Relaxed structures from a DFT study of interstitial H in amorphous InGaZnO4 of low density (4.75 g/cm³)

They can include metastable forms and reference structures, such as a clean host or a free molecule. Learned potentials proposed many of the starting structures, and made any amorphous part.

A periodic cell (Ga24HIn24O96Zn24, charge -1), relaxed in r2SCAN:
169
Lattice="13.7357 0 0 0 13.7357 0 0 0 13.7357" pbc="T T T"
Ga 9.727 1.842 0.139
O 13.127 3.218 0.07
Ga 13.112 11.599 0.148
Ga 9.398 5.038 0.165
O 7.895 1.294 0.28
O 6.664 7.448 0.27
O 9.165 12.563 0.335
Ga 6.323 5.67 0.453
Zn 2.746 9.375 0.497
O 10.231 3.507 0.848
Zn 5.218 8.435 0.829
O 6.443 11.921 0.773
Zn 8.405 8.097 0.902
O 12.011 12.874 0.89
In 1.377 3.107 1.044
O 1.026 11.592 0.967
In 4.331 1.903 1.087
O 2.25 5.484 1.424
O 9.182 6.375 1.399
O 1.047 8.89 1.411
In 8.387 10.978 1.444
O 4.031 13.528 1.432
O 0.673 0.967 1.546
Ga 12.054 3.836 1.477
Zn 2.076 13.22 1.505
O 11.855 5.658 1.699
In 0.326 6.276 1.785
O 4.182 9.504 1.942
O 9.906 1.074 2.016
Ga 10.734 13.208 2.226
Zn 7.81 0.964 2.258
O 2.956 2.883 2.338
O 6.209 5.343 2.289
O 0.195 4.144 2.447
O 7.821 9.26 2.428
Zn 5.548 12.348 2.556
O 5.57 2.366 2.719
Ga 10.395 6.105 2.773
In 0.942 10.495 2.847
O 9.825 11.734 2.833
O 8.185 2.814 2.86
Zn 3.369 4.628 2.875
O 11.741 2.841 3.019
Ga 6.672 3.755 3.103
O 6.768 13.589 3.339
Zn 0.091 0.174 3.36
Ga 9.922 2.752 3.401
O 1.516 12.572 3.434
O 12.76 10.168 3.54
O 0.015 7.043 3.592
O 12.001 13.192 3.641
O 10.558 7.62 3.76
Ga 4.084 9.638 3.759
O 9.835 4.717 3.921
Zn 12.366 8.35 3.867
Zn 8.769 8.652 3.945
In 5.901 6.6 3.998
O 4.624 11.411 3.969
Zn 5.553 1.024 4.23
In 13.353 3.317 4.242
O 4.114 5.521 4.288
In 11.145 11.165 4.333
O 2.296 9.951 4.384
O 7.848 6.981 4.502
O 4.705 8.183 4.688
O 6.783 4.545 4.845
O 10.042 1.692 4.924
In 2.998 12.331 4.932
O 3.788 0.526 4.962
O 13.609 1.393 4.965
Zn 11.579 0.521 5.182
Ga 8.584 5.345 5.174
O 9.819 9.73 5.263
Ga 0.077 6.577 5.372
Zn 3.459 6.785 5.564
O 13.609 4.744 5.651
O 1.652 7.346 5.911
O 12.537 7.803 5.851
O 5.666 1.965 6.019
In 10.546 7.906 6.207
O 11.141 12.064 6.176
Zn 1.834 9.639 6.31
Ga 6.598 3.476 6.407
Ga 3.811 1.547 6.483
O 8.447 3.749 6.617
O 9.479 6.194 6.562
O 2.498 11.472 6.731
Zn 0.354 0.946 6.822
In 9.788 2.199 6.888
O 11.502 0.881 7.145
Zn 10.069 10.687 7.133
O 2.352 0.624 7.377
O 3.4 2.98 7.535
Zn 13.155 4.179 7.487
O 3.62 6.32 7.495
O 13.599 12.939 7.62
O 11.204 3.672 7.665
Ga 11.775 12.861 7.789
O 10.176 8.982 7.919
O 6.092 4.23 7.98
In 1.736 7.019 8.029
O 1.372 9.067 8.048
O 0.047 2.419 8.193
O 13.673 5.869 8.243
In 9.733 5.08 8.262
In 1.748 12.47 8.402
In 4.087 4.677 8.588
O 10.379 11.929 8.649
O 9.56 1.678 8.93
In 2.055 2.192 9.001
In 11.767 1.992 9.065
O 10.816 6.395 9.462
Ga 12.64 6.424 9.649
Ga 6.767 3.837 9.681
O 2.235 4.274 9.681
O 8.483 4.479 9.81
In 10.565 8.645 9.935
O 11.847 13.698 9.871
O 1.573 0.305 10.009
O 12.737 8.227 10.04
O 1.496 11.205 10.046
O 1.818 7.211 10.135
In 0.869 9.166 10.093
O 6.824 2.025 10.22
Ga 10.343 12.568 10.341
O 5.2 4.485 10.437
Ga 8.605 1.485 10.467
O 11.599 3.249 10.632
O 3.553 1.95 10.742
Zn 13.544 13.695 10.728
Ga 1.494 5.559 10.819
Zn 9.926 4.071 11.136
O 13.368 5.388 11.138
O 8.862 13.472 11.086
Zn 5.321 1.177 11.203
Ga 2.218 1.148 11.844
Zn 13.032 3.429 11.816
O 10.836 11.473 11.756
O 0.358 1.674 11.862
O 8.962 2.531 11.999
In 4.006 3.727 12.008
O 5.806 13.222 11.962
In 1.793 11.54 12.085
O 0.921 9.579 12.201
O 2.388 5.095 12.333
O 10.466 5.341 12.466
H 10.241 7.38 12.455
O 13.625 12.701 12.454
Ga 10.613 9.731 12.59
Zn 12.171 6.22 12.658
O 11.04 7.866 12.706
O 2.734 13.334 12.659
Zn 7.209 2.833 12.948
O 11.126 1.045 12.982
O 5.378 2.299 12.96
O 3.473 10.71 13.031
Zn 10.713 12.895 13.018
In 7.586 13.187 12.958
O 2.699 2.374 13.314
In 4.57 12.363 13.422
O 7.647 4.627 13.472
In 13.101 0.904 13.627
O 4.708 5.017 13.624
O 13.663 6.956 13.59
O 3.644 7.793 13.564
Ga 0.01 8.783 13.582
Ga 3.173 6.095 13.682
O 9.145 9.645 13.696
O 12.282 9.983 13.669

A periodic cell (Ga24HIn24O96Zn24, charge -1), relaxed in HSE06:
169
Lattice="13.7357 0 0 0 13.7357 0 0 0 13.7357" pbc="T T T"
O 13.122 3.193 0.085
Ga 13.128 11.589 0.145
Ga 9.729 1.825 0.155
Ga 9.398 5.033 0.159
O 7.901 1.281 0.278
O 6.671 7.441 0.256
O 9.15 12.559 0.323
Ga 6.327 5.67 0.459
Zn 2.749 9.378 0.511
O 10.226 3.498 0.836
Zn 5.207 8.438 0.755
O 6.442 11.916 0.763
Zn 8.414 8.098 0.873
O 12.013 12.858 0.88
O 1.007 11.601 1.017
In 4.333 1.91 1.09
In 1.36 3.036 1.062
O 2.26 5.56 1.437
O 9.198 6.374 1.384
O 1.041 8.925 1.411
In 8.414 10.966 1.418
O 4.021 13.541 1.407
Ga 12.037 3.821 1.468
Zn 2.078 13.202 1.545
O 0.659 0.949 1.551
O 11.858 5.633 1.717
In 0.318 6.257 1.79
O 4.188 9.457 1.945
O 9.912 1.058 2.018
Ga 10.75 13.201 2.224
Zn 7.826 0.961 2.269
O 2.965 2.905 2.317
O 6.218 5.348 2.297
O 0.218 4.124 2.443
O 7.86 9.268 2.407
Zn 5.574 12.334 2.554
O 5.575 2.368 2.715
Ga 10.392 6.106 2.768
O 9.846 11.722 2.816
O 8.189 2.817 2.86
Zn 3.342 4.667 2.857
In 0.93 10.491 2.872
O 11.723 2.865 3.029
Ga 6.674 3.756 3.103
O 6.766 13.592 3.344
Zn 0.096 0.158 3.393
Ga 9.912 2.783 3.43
O 1.528 12.566 3.469
O 13.73 7.027 3.587
O 12.762 10.166 3.588
O 11.996 13.191 3.645
O 10.543 7.619 3.751
Ga 4.08 9.617 3.753
O 9.815 4.735 3.927
Zn 12.352 8.34 3.878
Zn 8.758 8.643 3.947
In 5.889 6.582 4.014
O 4.62 11.392 3.954
Zn 5.562 1.033 4.242
In 13.347 3.317 4.229
O 4.121 5.5 4.299
In 11.135 11.162 4.335
O 2.298 9.946 4.392
O 7.82 6.983 4.528
O 4.701 8.167 4.686
O 6.788 4.535 4.847
O 10.031 1.718 4.945
In 3.029 12.327 4.935
O 3.806 0.515 4.989
O 13.601 1.408 4.961
Zn 11.551 0.526 5.178
Ga 8.575 5.359 5.189
O 9.82 9.725 5.269
Ga 0.061 6.56 5.365
O 13.568 4.731 5.639
Zn 3.461 6.758 5.58
O 1.641 7.278 5.916
O 12.511 7.77 5.851
O 5.674 1.966 6.039
In 10.539 7.917 6.228
O 11.12 12.074 6.164
Zn 1.862 9.679 6.331
Ga 6.598 3.482 6.415
Ga 3.822 1.544 6.502
O 8.443 3.756 6.621
O 9.476 6.206 6.573
O 2.521 11.507 6.741
Zn 0.343 0.958 6.828
In 9.784 2.219 6.903
O 11.497 0.89 7.146
Zn 10.034 10.704 7.133
O 2.346 0.642 7.38
Zn 13.143 4.182 7.487
O 3.624 6.316 7.521
O 3.412 2.974 7.554
O 13.594 12.934 7.607
O 11.186 3.68 7.686
Ga 11.77 12.867 7.772
O 10.164 8.996 7.923
O 6.088 4.233 7.985
In 1.738 7.011 8.024
O 1.402 9.053 8.042
O 0.038 2.423 8.2
In 9.737 5.104 8.273
O 13.683 5.862 8.252
In 1.743 12.496 8.398
In 4.087 4.673 8.599
O 10.38 11.946 8.64
O 9.555 1.672 8.925
In 2.048 2.203 8.997
In 11.758 1.99 9.065
O 10.833 6.415 9.446
Ga 12.655 6.44 9.646
Ga 6.769 3.846 9.679
O 2.231 4.274 9.673
O 8.488 4.483 9.8
In 10.582 8.663 9.925
O 11.85 13.708 9.869
O 1.561 0.324 9.991
O 12.759 8.243 10.007
O 1.519 11.203 10.024
O 1.81 7.208 10.125
In 0.889 9.165 10.082
O 6.821 2.032 10.209
Ga 10.344 12.58 10.331
O 5.199 4.478 10.439
Ga 8.593 1.479 10.458
O 11.605 3.234 10.632
Zn 13.544 13.694 10.739
O 3.542 1.967 10.752
Ga 1.497 5.558 10.813
Zn 9.928 4.052 11.143
O 13.372 5.396 11.14
O 8.854 13.469 11.072
Zn 5.315 1.187 11.197
O 10.839 11.49 11.74
Ga 2.22 1.153 11.845
Zn 13.029 3.416 11.824
O 0.359 1.657 11.884
O 8.954 2.516 11.989
In 4.011 3.734 12.021
O 5.813 13.234 11.966
In 1.818 11.533 12.053
O 0.926 9.587 12.188
O 2.404 5.103 12.321
H 10.252 7.378 12.429
O 10.468 5.329 12.466
Ga 10.612 9.725 12.543
O 13.654 12.689 12.46
O 2.762 13.321 12.592
Zn 12.172 6.232 12.656
O 11.037 7.86 12.713
O 11.127 1.034 13
O 5.372 2.311 12.97
Zn 7.214 2.826 12.96
O 3.47 10.732 13.049
Zn 10.708 12.882 13.025
In 7.584 13.185 12.953
O 2.691 2.368 13.322
In 4.571 12.379 13.412
O 7.646 4.621 13.486
O 3.63 7.809 13.513
In 13.098 0.878 13.627
O 4.707 5.037 13.626
O 13.652 6.969 13.618
Ga 0.019 8.791 13.578
O 12.291 9.986 13.64
Ga 3.171 6.111 13.671
O 9.151 9.652 13.659

A periodic cell (Ga24HIn24O96Zn24, charge -1), relaxed in r2SCAN:
169
Lattice="13.7357 0 0 0 13.7357 0 0 0 13.7357" pbc="T T T"
O 13.127 3.291 0.027
O 4.666 5.057 0.021
O 12.215 10.089 0.035
Ga 9.764 1.923 0.111
Ga 9.332 5.082 0.113
O 7.931 1.275 0.226
O 9.167 9.674 0.19
Ga 13.093 11.709 0.214
O 6.566 7.487 0.419
O 9.121 12.521 0.402
Zn 2.641 9.44 0.456
Ga 6.286 5.691 0.57
O 10.237 3.601 0.825
Zn 5.108 8.521 0.821
O 6.383 11.906 0.825
In 1.426 3.54 0.918
Zn 8.292 8.152 1.014
O 1.003 11.549 1.008
O 11.963 12.914 0.99
In 4.215 1.912 1.155
O 1.979 5.62 1.154
O 9.177 6.465 1.321
Ga 12.076 3.95 1.438
O 0.949 8.843 1.369
O 3.978 13.543 1.488
O 0.61 0.921 1.619
O 11.809 5.78 1.637
In 8.349 11.041 1.62
Zn 2.003 13.238 1.55
In 0.19 6.513 1.7
O 4.063 9.62 1.9
O 9.932 1.099 1.974
Zn 7.906 0.918 2.196
O 2.772 2.872 2.362
O 0.121 4.307 2.373
O 6.361 5.372 2.413
Ga 10.763 13.267 2.385
O 7.724 9.325 2.558
Zn 5.462 12.384 2.577
O 8.161 2.807 2.699
Ga 10.371 6.197 2.702
In 0.836 10.479 2.876
O 5.316 2.663 2.963
O 11.746 2.922 2.969
O 9.787 11.82 3.01
Ga 6.763 3.764 3.236
O 6.679 13.713 3.229
Ga 9.911 2.813 3.32
Zn 0.037 0.181 3.395
Zn 3.766 4.027 3.371
O 12.641 10.2 3.549
O 1.448 12.559 3.477
O 13.655 7.143 3.589
Ga 3.979 9.691 3.721
O 9.761 4.789 3.773
O 10.447 7.639 3.811
O 11.946 13.265 3.85
In 5.846 6.716 3.938
Zn 12.25 8.4 3.975
O 4.573 11.434 3.996
In 13.421 3.379 4.133
Zn 8.721 8.76 4.053
Zn 5.558 1.07 4.278
O 4.266 5.415 4.425
O 2.212 9.944 4.362
In 11.126 11.241 4.518
O 7.747 7.086 4.56
O 4.571 8.182 4.584
O 10.005 1.794 4.82
O 3.756 0.568 4.938
O 13.64 1.482 4.98
O 7.081 4.346 5.022
Ga 8.575 5.493 5.008
In 2.948 12.376 4.951
Zn 11.664 0.969 5.225
Ga 0.073 6.6 5.349
O 9.763 9.673 5.446
Zn 3.427 6.723 5.542
O 0.045 4.758 5.56
O 1.655 7.383 5.873
O 12.443 7.716 5.911
O 5.684 1.914 6.07
In 10.452 7.783 6.287
Zn 1.793 9.639 6.295
In 8.914 0.78 6.382
Ga 3.856 1.512 6.518
O 9.415 6 6.543
O 11.543 11.485 6.474
Ga 6.805 3.269 6.59
O 2.471 11.455 6.72
Zn 0.468 0.931 6.801
O 11.258 0.661 7.113
O 8.516 2.956 7.161
Zn 10.087 10.526 7.339
O 2.443 0.562 7.417
Zn 13.333 4.109 7.374
O 3.424 2.957 7.529
O 11.464 3.637 7.544
O 3.669 6.312 7.465
O 13.638 13.023 7.691
Ga 11.814 12.758 7.805
O 6.156 4.19 8.028
In 1.803 7.03 8.002
O 1.345 9.055 8.036
O 0.133 2.353 8.15
In 9.755 4.616 8.058
O 0.097 5.802 8.135
O 9.965 8.769 8.093
In 1.763 12.454 8.423
H 8.958 2.164 8.456
In 4.154 4.656 8.553
In 11.688 1.977 8.81
O 10.371 11.853 8.75
In 2.099 2.167 9.019
O 9.493 1.656 9.139
O 10.922 6.062 9.341
O 2.332 4.245 9.625
Ga 12.762 6.126 9.568
Ga 6.817 3.874 9.753
O 8.545 4.466 9.782
In 10.745 8.125 9.823
O 12.826 7.984 9.933
O 11.814 13.721 9.86
O 1.545 11.152 10.019
O 1.589 0.295 10.07
O 1.91 7.208 10.116
In 0.897 9.107 10.082
Ga 10.335 12.634 10.379
O 6.853 2.1 10.472
O 11.592 3.136 10.534
O 5.241 4.526 10.472
Zn 13.493 0.11 10.736
Ga 8.623 1.546 10.736
Ga 1.59 5.522 10.742
O 3.581 1.958 10.809
Zn 10.053 4.165 11.038
O 13.515 5.233 11.027
O 8.886 13.513 11.233
Zn 5.312 1.174 11.304
Zn 13.013 3.444 11.734
O 10.692 8.383 11.843
O 10.722 11.503 11.815
Ga 2.208 1.198 11.892
O 0.363 1.704 11.883
In 1.73 11.633 12.024
O 5.768 13.201 12.017
O 9.044 2.697 12.126
In 4.082 3.748 12.05
O 0.823 9.662 12.145
O 2.505 5.127 12.252
O 10.324 5.501 12.391
O 13.576 12.744 12.477
Zn 11.628 6.778 12.654
O 2.68 13.385 12.742
Ga 10.562 9.93 12.807
O 11.158 1.069 12.993
Zn 7.191 2.858 13.029
O 3.385 10.754 12.982
In 7.541 13.137 13.026
O 5.355 2.301 13.103
Zn 10.669 12.955 13.113
O 2.677 2.459 13.351
O 7.57 4.671 13.508
O 13.236 7.163 13.488
O 3.593 7.886 13.502
Ga 13.663 8.912 13.528
In 4.499 12.37 13.466
Ga 3.163 6.178 13.626
In 13.12 1.025 13.692

A periodic cell (Ga24HIn24O96Zn24, charge -1), relaxed in HSE06:
169
Lattice="13.7357 0 0 0 13.7357 0 0 0 13.7357" pbc="T T T"
O 13.129 3.276 0.046
O 4.657 5.065 0.029
O 12.225 10.104 0.005
Ga 9.766 1.913 0.117
Ga 9.325 5.069 0.122
O 7.936 1.26 0.229
O 9.185 9.671 0.168
Ga 13.114 11.711 0.22
O 6.573 7.476 0.397
O 9.11 12.507 0.378
Zn 2.646 9.436 0.476
Ga 6.278 5.69 0.577
O 10.239 3.592 0.819
Zn 5.103 8.514 0.758
O 6.382 11.909 0.81
In 1.421 3.534 0.922
Zn 8.296 8.149 0.989
O 11.964 12.9 0.984
In 4.201 1.914 1.141
O 1.919 5.617 1.083
O 0.997 11.549 1.054
O 9.191 6.464 1.313
Ga 12.07 3.93 1.45
O 0.943 8.856 1.365
O 3.971 13.555 1.462
O 0.597 0.895 1.628
In 8.375 11.03 1.595
Zn 2.004 13.226 1.599
O 11.808 5.752 1.671
In 0.161 6.5 1.692
O 4.072 9.562 1.91
O 9.933 1.086 1.975
Zn 7.913 0.918 2.206
O 2.787 2.883 2.34
O 0.126 4.278 2.385
O 6.345 5.38 2.424
Ga 10.775 13.264 2.381
O 7.753 9.333 2.534
Zn 5.479 12.38 2.567
O 8.163 2.81 2.706
Ga 10.36 6.184 2.709
In 0.833 10.468 2.896
O 5.324 2.666 2.962
O 11.724 2.938 2.994
O 9.802 11.81 2.99
Ga 6.767 3.771 3.235
O 6.678 13.714 3.235
Zn 0.04 0.171 3.422
Ga 9.898 2.816 3.353
Zn 3.789 4.009 3.38
O 1.458 12.552 3.515
O 13.658 7.137 3.575
O 12.649 10.188 3.571
Ga 3.981 9.673 3.721
O 9.737 4.793 3.787
O 10.435 7.631 3.805
O 11.942 13.257 3.848
In 5.835 6.698 3.968
Zn 12.24 8.381 3.968
O 4.567 11.422 3.977
In 13.406 3.375 4.14
Zn 8.707 8.752 4.052
Zn 5.563 1.073 4.289
O 4.259 5.412 4.434
O 2.217 9.934 4.365
In 11.124 11.232 4.502
O 7.726 7.085 4.576
O 4.582 8.178 4.597
O 9.975 1.769 4.827
O 3.772 0.555 4.963
O 13.622 1.489 4.984
O 7.078 4.348 5.025
Ga 8.565 5.503 5.026
In 2.975 12.37 4.957
Zn 11.638 0.955 5.229
Ga 0.068 6.593 5.335
O 9.764 9.667 5.436
O 0.01 4.756 5.553
Zn 3.432 6.721 5.564
O 1.646 7.349 5.878
O 12.426 7.692 5.895
O 5.696 1.909 6.089
In 10.45 7.795 6.286
Zn 1.813 9.669 6.313
In 8.867 0.751 6.388
O 11.497 11.52 6.449
Ga 3.871 1.501 6.537
Ga 6.806 3.277 6.598
O 9.418 6.018 6.551
O 2.505 11.477 6.731
Zn 0.441 0.928 6.821
O 11.308 0.676 7.131
O 8.511 2.983 7.173
Zn 10.063 10.548 7.33
O 2.448 0.568 7.426
Zn 13.321 4.121 7.38
O 3.443 2.949 7.538
O 3.665 6.315 7.488
O 11.453 3.658 7.582
O 13.65 12.988 7.683
Ga 11.822 12.76 7.796
O 6.149 4.201 8.029
In 1.797 7.031 7.997
O 1.356 9.05 8.035
In 9.75 4.636 8.064
O 0.104 5.806 8.15
O 9.979 8.785 8.083
O 0.133 2.362 8.151
H 8.965 2.181 8.447
In 1.775 12.469 8.427
In 4.156 4.656 8.554
In 11.678 1.989 8.819
O 10.391 11.861 8.75
In 2.097 2.175 9.005
O 9.488 1.673 9.134
O 10.936 6.087 9.341
O 2.333 4.244 9.597
Ga 12.774 6.142 9.579
Ga 6.82 3.885 9.746
O 8.546 4.479 9.78
In 10.764 8.139 9.797
O 11.818 0.001 9.869
O 12.836 8.003 9.928
O 1.579 11.153 10.01
O 1.581 0.321 10.053
O 1.903 7.21 10.103
In 0.914 9.11 10.076
Ga 10.341 12.65 10.371
O 6.852 2.107 10.456
O 11.589 3.133 10.546
O 5.245 4.524 10.47
Ga 8.614 1.546 10.725
Ga 1.602 5.517 10.716
Zn 13.496 0.109 10.751
O 3.579 1.973 10.811
O 13.534 5.228 11.018
Zn 10.045 4.158 11.052
O 8.882 13.515 11.215
Zn 5.311 1.175 11.284
Zn 13.016 3.444 11.739
O 10.675 8.412 11.803
O 10.727 11.521 11.803
Ga 2.211 1.203 11.883
O 0.366 1.695 11.903
In 4.096 3.748 12.049
In 1.756 11.622 12.01
O 5.781 13.208 12.012
O 9.035 2.679 12.127
O 0.833 9.661 12.136
O 2.546 5.134 12.206
O 10.305 5.502 12.403
O 13.615 12.733 12.487
Zn 11.568 6.825 12.659
O 2.718 13.376 12.671
Ga 10.57 9.948 12.783
O 11.169 1.066 13.017
Zn 7.193 2.845 13.046
O 3.387 10.769 13.011
In 7.543 13.136 13.016
O 5.348 2.306 13.107
Zn 10.674 12.954 13.12
O 2.668 2.462 13.35
In 4.505 12.386 13.449
O 7.563 4.654 13.543
O 13.17 7.192 13.521
O 3.573 7.881 13.481
Ga 13.667 8.919 13.523
Ga 3.152 6.173 13.601
In 13.129 1.021 13.699
